Relaxed structures from a DFT study of a stack of orthorhombic Hf0.5Zr0.5O2 between TiN(111) electrodes with 5.6 more O per nm²

They can include metastable forms and reference structures, such as a clean host or a free molecule. Learned potentials proposed many of the starting structures, and made any amorphous part.

A periodic cell (Hf36N60O162Ti80Zr36), relaxed in r2SCAN:
374
Lattice="15.1531 0 0 0 10.5307 0 -0.4786 1.3889 25.1728" pbc="T T T"
Ti 1.726 2.497 0.029
Ti 7.704 2.517 0.017
Ti 4.677 2.567 0.019
Ti 9.192 5.09 0.035
Ti 6.163 5.192 0
Ti 12.298 5.239 0.02
Ti 1.703 7.778 0.043
Ti 4.658 7.84 0.014
Ti 7.738 7.797 0.008
Ti 10.737 7.814 0.023
Ti 9.196 10.344 0.04
Ti 3.178 10.366 0.048
Ti 3.213 5.122 0.071
N 12.256 3.453 1.004
N 1.672 0.77 1.13
N 4.691 0.786 1.121
N 7.704 0.776 1.129
N 10.723 0.771 1.099
N 13.781 0.838 1.054
N 0.19 3.437 1.076
N 6.199 3.432 1.117
N 1.655 6.03 1.117
N 7.707 6.042 1.123
N 10.753 6.016 1.075
N 4.697 6.07 1.142
N 13.787 6.085 1.12
N 0.139 8.702 1.073
N 6.206 8.693 1.109
N 12.278 8.718 1.081
N 3.195 3.399 1.169
N 9.195 3.374 1.164
N 9.226 8.639 1.159
N 3.181 8.661 1.172
Ti 13.796 4.315 2.247
Ti 0.126 1.664 2.279
Ti 3.168 1.661 2.306
Ti 6.202 1.673 2.308
Ti 9.232 1.651 2.303
Ti 12.284 1.691 2.253
Ti 1.668 4.294 2.296
Ti 4.706 4.288 2.333
Ti 7.697 4.279 2.325
Ti 10.731 4.276 2.275
Ti 0.123 6.939 2.295
Ti 3.196 6.939 2.324
Ti 6.203 6.937 2.306
Ti 9.235 6.924 2.304
Ti 12.28 6.949 2.296
Ti 4.692 9.549 2.322
Ti 7.712 9.548 2.324
Ti 1.672 9.565 2.297
Ti 10.738 9.557 2.285
Ti 13.782 9.6 2.263
N 1.653 2.548 3.537
N 10.752 2.542 3.53
N 13.782 2.561 3.508
N 0.14 5.186 3.527
N 12.269 5.186 3.514
N 1.648 7.812 3.537
N 10.757 7.806 3.541
N 13.783 7.827 3.522
N 0.139 10.455 3.527
N 12.27 10.462 3.51
N 4.694 2.53 3.568
N 7.717 2.522 3.574
N 3.177 5.178 3.558
N 6.202 5.159 3.571
N 9.227 5.158 3.553
N 4.698 7.803 3.575
N 7.719 7.789 3.572
N 3.179 10.442 3.557
N 6.202 10.422 3.566
N 9.225 10.424 3.557
Ti 1.647 0.807 4.784
Ti 4.7 0.78 4.809
Ti 7.7 0.756 4.82
Ti 10.745 0.791 4.78
Ti 13.783 0.795 4.771
Ti 0.131 3.435 4.768
Ti 3.172 3.422 4.803
Ti 6.215 3.379 4.841
Ti 9.239 3.421 4.799
Ti 12.278 3.441 4.753
Ti 4.698 6.046 4.808
Ti 7.701 6.024 4.819
Ti 1.648 6.069 4.787
Ti 10.741 6.051 4.785
Ti 13.787 6.054 4.786
Ti 6.216 8.646 4.838
Ti 0.131 8.7 4.773
Ti 3.167 8.688 4.803
Ti 9.238 8.68 4.799
Ti 12.283 8.706 4.76
N 12.272 1.697 5.944
N 10.75 4.326 5.936
N 10.754 9.595 5.93
N 6.195 1.617 6.031
N 9.247 1.647 5.978
N 0.144 1.677 5.976
N 3.171 1.692 5.952
N 7.725 4.244 6.042
N 1.649 4.32 5.95
N 4.677 4.277 5.996
N 13.77 4.317 5.968
N 0.147 6.942 5.976
N 6.196 6.882 6.031
N 9.249 6.912 5.98
N 3.171 6.959 5.959
N 12.273 6.96 5.953
N 4.677 9.543 5.994
N 7.726 9.51 6.041
N 1.652 9.589 5.954
N 13.773 9.588 5.963
Ti 1.691 2.577 7.048
Ti 10.776 2.6 7.033
Ti 3.145 5.224 7.048
Ti 12.211 5.199 7.03
Ti 10.78 7.874 7.037
Ti 12.218 10.47 7.025
Ti 7.731 2.442 7.109
Ti 4.658 2.536 7.097
Ti 13.781 2.578 7.051
Ti 6.189 5.112 7.104
Ti 0.152 5.183 7.063
Ti 9.256 5.177 7.089
Ti 7.735 7.71 7.11
Ti 1.687 7.843 7.052
Ti 4.664 7.807 7.096
Ti 13.786 7.846 7.054
Ti 0.151 10.447 7.06
Ti 6.189 10.376 7.107
Ti 9.263 10.439 7.087
Ti 3.15 10.494 7.051
O 1.631 0.85 8.336
O 10.755 0.862 8.268
O 3.166 3.493 8.288
O 12.297 3.489 8.331
O 1.632 6.114 8.341
O 10.749 6.146 8.28
O 3.169 8.759 8.288
O 12.308 8.769 8.307
O 4.562 0.634 8.536
O 7.554 0.629 8.531
O 13.973 0.809 8.526
O 6.356 3.239 8.528
O 9.362 3.265 8.523
O -0.029 3.435 8.526
O 4.556 5.901 8.528
O 7.546 5.885 8.517
O 13.983 6.073 8.538
O 6.365 8.519 8.538
O 9.363 8.526 8.515
O -0.033 8.705 8.539
Hf 0.469 1.776 9.783
Hf 13.461 4.416 9.779
Hf 0.464 7.036 9.792
Hf 13.463 9.675 9.772
Hf 5.873 1.557 9.891
Hf 8.035 4.187 9.87
Hf 5.858 6.817 9.888
Hf 8.018 9.457 9.853
Hf 10.616 1.949 9.995
Hf 3.298 4.583 10.02
Hf 10.582 7.194 10.023
Hf 3.307 9.847 10.02
O 12.08 5.788 10.611
O 12.089 11.08 10.623
O 1.84 3.179 10.652
O 9.247 5.742 10.717
O 1.841 8.444 10.653
O 9.31 11.064 10.748
O 4.6 3.133 10.778
O 4.612 8.409 10.786
O 12.017 8.524 10.82
O 1.912 0.633 10.871
O 7.216 2.592 10.943
O 12.021 3.254 10.856
O 6.652 5.193 10.9
O 1.9 5.895 10.875
O 7.217 7.832 10.94
O 6.708 10.489 10.951
O 14.512 3.185 11.135
O 14.504 8.442 11.147
O 14.574 11.072 11.135
O 14.563 5.819 11.161
O 9.435 8.632 11.191
O 4.446 0.667 11.26
O 9.483 3.295 11.252
O 4.429 5.939 11.257
Zr 13.047 1.909 12.143
Zr 3.074 2.114 12.092
Zr 10.858 4.691 12.086
Zr 3.076 7.381 12.096
Zr 10.854 10.01 12.055
Zr 0.895 4.552 12.179
Zr 13.04 7.2 12.157
Zr 0.902 9.819 12.17
O 10.662 6.808 12.265
Zr 8.441 1.682 12.409
Zr 5.468 4.33 12.42
Zr 8.457 7.013 12.414
Zr 5.457 9.616 12.444
O 1.651 3.061 13.443
O 11.826 3.195 13.402
O 12.402 5.634 13.373
O 2.124 5.848 13.44
O 7.08 5.765 13.416
O 1.647 8.333 13.448
O 6.894 8.392 13.439
O 11.903 8.534 13.416
O 12.296 10.978 13.414
O 2.108 11.107 13.448
O 6.87 3.12 13.46
O 7.026 11.021 13.46
O 4.316 2.661 13.697
O 4.332 7.933 13.697
O 9.606 10.532 13.664
O 9.66 5.199 13.764
O 14.197 2.436 13.882
O -0.192 5.057 13.937
O 14.2 7.694 13.882
O -0.238 10.351 13.887
O 9.215 2.568 14.074
O 4.711 5.239 14.091
O 9.206 7.863 14.122
O 4.682 10.511 14.112
Hf 10.908 1.596 14.61
Hf 10.933 6.866 14.564
Hf 0.717 1.561 14.709
Hf 5.82 1.633 14.742
Hf 3.027 4.237 14.659
Hf 8.101 4.243 14.721
Hf 13.254 4.179 14.667
Hf 0.722 6.826 14.706
Hf 5.848 6.887 14.723
Hf 3.013 9.499 14.674
Hf 8.095 9.532 14.729
Hf 13.249 9.486 14.687
O 12.194 5.601 15.849
O 11.855 2.956 15.9
O 11.846 8.226 15.897
O 12.191 10.857 15.921
O 1.749 2.948 15.962
O 6.786 2.997 16.007
O 2.098 5.584 15.974
O 7.134 5.626 15.968
O 1.752 8.209 15.972
O 6.795 8.266 15.994
O 2.081 10.847 15.986
O 7.126 10.9 15.988
O 9.832 6.349 16.334
O 9.815 1.066 16.364
O 4.121 3.702 16.4
O 4.118 8.971 16.41
O 14.248 8.951 16.437
O -0.302 1.031 16.452
O 4.777 1.121 16.516
O 9.146 3.731 16.465
O 14.227 3.68 16.454
O -0.286 6.306 16.453
O 4.787 6.39 16.488
O 9.14 9.025 16.485
Zr 8.195 1.949 17.248
Zr 13.195 1.927 17.215
Zr 10.831 4.594 17.155
Zr 8.223 7.207 17.243
Zr 13.206 7.211 17.182
Zr 10.816 9.848 17.218
Zr 3.111 1.957 17.288
Zr 0.726 4.566 17.262
Zr 5.748 4.59 17.27
Zr 3.125 7.215 17.276
Zr 0.722 9.835 17.298
Zr 5.749 9.85 17.268
O 12.191 5.856 18.412
O 11.825 3.221 18.458
O 7.133 5.907 18.525
O 11.85 8.485 18.463
O 12.182 11.127 18.523
O 7.139 11.159 18.536
O 1.757 3.265 18.576
O 6.809 3.277 18.581
O 2.08 5.888 18.566
O 1.774 8.529 18.585
O 6.795 8.535 18.586
O 2.068 11.168 18.584
O 14.252 2.533 18.931
O 9.777 5.201 18.862
O 14.252 7.842 18.925
O 9.196 2.55 18.977
O 4.149 2.592 19.02
O -0.319 5.194 18.973
O 4.71 5.208 18.988
O 9.211 7.831 18.96
O 4.161 7.853 19.01
O -0.313 10.449 19.027
O 4.718 10.474 18.996
O 9.789 10.452 18.956
Hf 13.156 4.268 19.696
Hf 10.891 6.901 19.718
Hf 0.696 1.671 19.822
Hf 5.813 1.67 19.776
Hf 10.842 1.659 19.769
Hf 3.087 4.298 19.843
Hf 8.209 4.307 19.793
Hf 0.691 6.925 19.773
Hf 5.817 6.932 19.782
Hf 3.127 9.55 19.845
Hf 8.172 9.542 19.804
Hf 13.162 9.522 19.761
O 12.162 5.595 20.925
O 11.84 2.972 21.035
O 11.814 8.247 21.024
O 7.096 5.573 21.076
O 7.103 10.85 21.08
O 12.193 10.922 21.13
O 1.699 2.976 21.169
O 6.761 2.978 21.185
O 2.063 5.622 21.164
O 1.68 8.248 21.182
O 6.799 8.21 21.205
O 2.115 10.87 21.172
O 14.21 3.63 21.337
O 9.696 6.236 21.273
O 9.225 3.612 21.435
O -0.356 6.34 21.408
O 4.719 6.281 21.41
O 14.159 8.96 21.422
O 9.725 11.512 21.391
O 4.744 11.556 21.424
O 4.118 3.641 21.543
O 4.129 8.874 21.549
O 9.213 8.875 21.47
O -0.314 11.542 21.519
Zr 8.192 1.921 22.24
Zr 10.815 9.808 22.225
Zr 3.145 1.922 22.268
Zr 13.269 2.056 22.341
Zr 10.839 4.671 22.29
Zr 3.126 7.107 22.314
Zr 8.219 7.083 22.287
Zr 0.598 9.795 22.266
Zr 0.455 4.692 22.364
Zr 5.687 4.677 22.393
Zr 5.686 9.919 22.398
Zr 13.26 7.247 22.518
O 11.696 6.254 23.31
O 14.053 5.467 23.61
O 11.832 3.184 23.728
O 11.846 8.771 23.715
O -0.299 3.005 23.818
O 9.543 5.303 23.781
O 7.01 5.821 23.75
O -0.264 8.386 23.812
O 7.17 11.002 23.776
O 5.717 3.184 23.904
O 1.447 5.693 23.909
O 4.214 5.7 23.857
O 5.713 8.467 23.926
O 1.219 10.899 23.927
O 4.216 10.948 23.859
O 13.314 11.149 23.88
O 8.652 2.843 23.994
O 2.727 2.963 23.98
O 8.716 8.181 23.977
O 2.711 8.266 23.97
O 10.216 10.887 23.955
Ti 13.383 3.987 25.083
Ti -0.357 6.612 25.105
Ti 13.302 9.204 25.106
Ti -0.302 11.876 25.145
Ti 10.176 3.903 25.166
Ti 5.715 11.841 25.162
Ti 11.77 11.867 25.15
